Relaxed structures from a DFT study of gaseous MgMeCl; name: chloro(methyl)magnesium

They can include metastable forms and fragments. An ion may have rearranged or come apart. Learned potentials proposed many of the starting structures.

The neutral form of MgMeCl (1 C, 1 Cl, 3 H and 1 Mg atoms, singlet), relaxed in ωB97X-D3(BJ):
6
pbc="F F F"
Mg 0.291 -0.667 0.971
C -0.208 0.467 -0.683
H -1.261 0.761 -0.666
H -0.038 -0.083 -1.614
H 0.386 1.385 -0.734
Cl 0.83 -1.864 2.726

The cation of MgMeCl (1 C, 1 Cl, 3 H and 1 Mg atoms, charge +1, doublet), relaxed in ωB97X-D3(BJ):
6
pbc="F F F"
Mg 0.246 -0.69 1.043
C -0.209 0.573 -0.877
H -1.287 0.652 -0.73
H 0.167 -0.148 -1.603
H 0.417 1.427 -0.618
Cl 0.667 -1.814 2.786

The anion of MgMeCl (1 C, 1 Cl, 3 H and 1 Mg atoms, charge -1, doublet), relaxed in ωB97X-D3(BJ):
6
pbc="F F F"
Mg 0.576 -1.348 0.232
C -0.215 0.463 -0.591
H -1.23 0.646 -0.209
H -0.268 0.463 -1.687
H 0.4 1.322 -0.288
Cl 0.737 -1.546 2.542
